Relaxed crystal structures

Cs2Mn3Cl8 (C2/m), relaxed in r2SCAN+U+rVV10:
{"group": "C2/m", "cell": {"a": 16.382, "b": 7.598, "c": 6.574, "beta": 106.69}, "sites": [["Cs", "4i", 0.2617, 0, 0.8286], ["Mn", "2a", 0, 0, 0], ["Mn", "4h", 0, 0.26, 0.5], ["Cl", "4i", 0.0898, 0, 0.3938], ["Cl", "4i", 0.4009, 0, 0.5444], ["Cl", "8j", 0.0861, 0.2323, 0.8832]]}

KMnCl3 (Pnma), relaxed in r2SCAN+U+rVV10:
{"group": "Pnma", "cell": {"a": 7.095, "b": 9.928, "c": 6.909}, "sites": [["K", "4c", 0.0591, 0.25, 0.9828], ["Mn", "4b", 0, 0, 0.5], ["Cl", "4c", 0.4927, 0.25, 0.0719], ["Cl", "8d", 0.2958, 0.0361, 0.7024]]}

NiMnCl6 (R-3), relaxed in r2SCAN+U+rVV10:
{"group": "R-3", "cell": {"a": 5.897, "c": 16.035}, "sites": [["Mn", "3a", 0, 0, 0], ["Ni", "3b", 0, 0, 0.5], ["Cl", "18f", 0.3188, 0.3242, 0.0823]]}

CsMnCl4 (R-3), relaxed in r2SCAN+U+rVV10:
{"group": "R-3", "cell": {"a": 14.289, "c": 8.787}, "sites": [["Cs", "9d", 0.5, 0, 0.5], ["Mn", "9e", 0.5, 0, 0], ["Cl", "18f", 0.8148, 0.9071, 0.1827], ["Cl", "18f", 0.7437, 0.7567, 0.4848]]}

RbMnCl4 (R-3), relaxed in r2SCAN+U+rVV10:
{"group": "R-3", "cell": {"a": 14.014, "c": 8.57}, "sites": [["Rb", "9d", 0.5, 0, 0.5], ["Mn", "9e", 0.5, 0, 0], ["Cl", "18f", 0.817, 0.909, 0.1762], ["Cl", "18f", 0.7452, 0.7537, 0.4859]]}

KMnCl4 (P-1), relaxed in r2SCAN+U+rVV10:
{"group": "P-1", "cell": {"a": 8.354, "b": 8.408, "c": 8.449, "alpha": 110.41, "beta": 108.65, "gamma": 108.5}, "sites": [["K", "1a", 0, 0, 0], ["K", "1e", 0.5, 0.5, 0], ["K", "1f", 0.5, 0, 0.5], ["Mn", "1b", 0, 0, 0.5], ["Mn", "1d", 0.5, 0, 0], ["Mn", "1h", 0.5, 0.5, 0.5], ["Cl", "2i", 0.0074, 0.2659, 0.7002], ["Cl", "2i", 0.2383, 0.1891, 0.4579], ["Cl", "2i", 0.269, 0.0477, 0.8102], ["Cl", "2i", 0.2752, 0.8029, 0.0379], ["Cl", "2i", 0.2783, 0.4645, 0.2313], ["Cl", "2i", 0.4066, 0.6927, 0.6809]]}

Cs2LiMn3Cl12 (C2/m), relaxed in r2SCAN+U+rVV10:
{"group": "C2/m", "cell": {"a": 14.012, "b": 9.976, "c": 9.903, "beta": 134.96}, "sites": [["Cs", "4f", 0.25, 0.25, 0.5], ["Li", "2a", 0, 0, 0], ["Mn", "2b", 0, 0.5, 0], ["Mn", "2c", 0, 0, 0.5], ["Mn", "2d", 0, 0.5, 0.5], ["Cl", "4i", 0.2681, 0, 0.2682], ["Cl", "4g", 0, 0.2695, 0], ["Cl", "4i", 0.0007, 0, 0.2687], ["Cl", "4h", 0, 0.2688, 0.5], ["Cl", "4i", 0.4995, 0, 0.232], ["Cl", "4i", 0.2319, 0, 0.7353]]}

CsMnBrCl3 (R3), relaxed in r2SCAN+U+rVV10:
{"group": "R3", "cell": {"a": 14.589, "c": 8.945}, "sites": [["Cs", "9b", 0.5004, -0.0003, 0.5], ["Mn", "9b", 0.6689, 0.842, 0.3338], ["Br", "9b", 0.7517, 0.7626, 0.4883], ["Cl", "9b", 0.5913, 0.9148, 0.181], ["Cl", "9b", 0.8119, 0.9099, 0.1809], ["Cl", "9b", 0.5237, 0.766, 0.483]]}

TlMnCl3 (Pnma), relaxed in r2SCAN+U+rVV10:
{"group": "Pnma", "cell": {"a": 7.03, "b": 10.016, "c": 7.012}, "sites": [["Tl", "4c", 0.0309, 0.25, 0.9946], ["Mn", "4b", 0, 0, 0.5], ["Cl", "4c", 0.4992, 0.25, 0.0452], ["Cl", "8d", 0.2834, 0.0226, 0.7165]]}

TlMnCl4 (R-3), relaxed in r2SCAN+U+rVV10:
{"group": "R-3", "cell": {"a": 13.859, "c": 8.522}, "sites": [["Tl", "9d", 0.5, 0, 0.5], ["Mn", "9e", 0.5, 0, 0], ["Cl", "18f", 0.8175, 0.9146, 0.1731], ["Cl", "18f", 0.7492, 0.752, 0.4773]]}

RbMnCl4 (P21/c), relaxed in r2SCAN+U+rVV10:
{"group": "P2_1/c", "cell": {"a": 7.009, "b": 9.719, "c": 10.422, "beta": 111.79}, "sites": [["Rb", "4e", 0.3774, 0.7513, 0.3442], ["Mn", "2a", 0, 0, 0], ["Mn", "2c", 0, 0, 0.5], ["Cl", "4e", 0.3409, 0.9558, 0.0858], ["Cl", "4e", 0.3365, 0.9457, 0.5837], ["Cl", "4e", -0.0014, 0.0002, 0.2237], ["Cl", "4e", 0.0927, 0.2714, 0.023]]}

RbMnCl4 (P-1), relaxed in r2SCAN+U+rVV10:
{"group": "P-1", "cell": {"a": 7.152, "b": 9.582, "c": 10.145, "alpha": 91.36, "beta": 110.56, "gamma": 89.45}, "sites": [["Rb", "2i", 0.373, 0.7514, 0.3444], ["Rb", "2i", 0.4126, 0.7483, 0.8497], ["Mn", "1a", 0, 0, 0], ["Mn", "1g", 0, 0.5, 0.5], ["Mn", "1b", 0, 0, 0.5], ["Mn", "1c", 0, 0.5, 0], ["Cl", "2i", 0.3317, 0.9563, 0.0785], ["Cl", "2i", 0.3343, 0.5355, 0.5869], ["Cl", "2i", 0.3315, 0.9561, 0.5864], ["Cl", "2i", 0.3285, 0.5505, 0.0779], ["Cl", "2i", 0.0248, 0.0538, 0.2309], ["Cl", "2i", 0.9763, 0.5533, 0.7193], ["Cl", "2i", 0.0783, 0.2714, 0.9615], ["Cl", "2i", 0.07, 0.2294, 0.575]]}
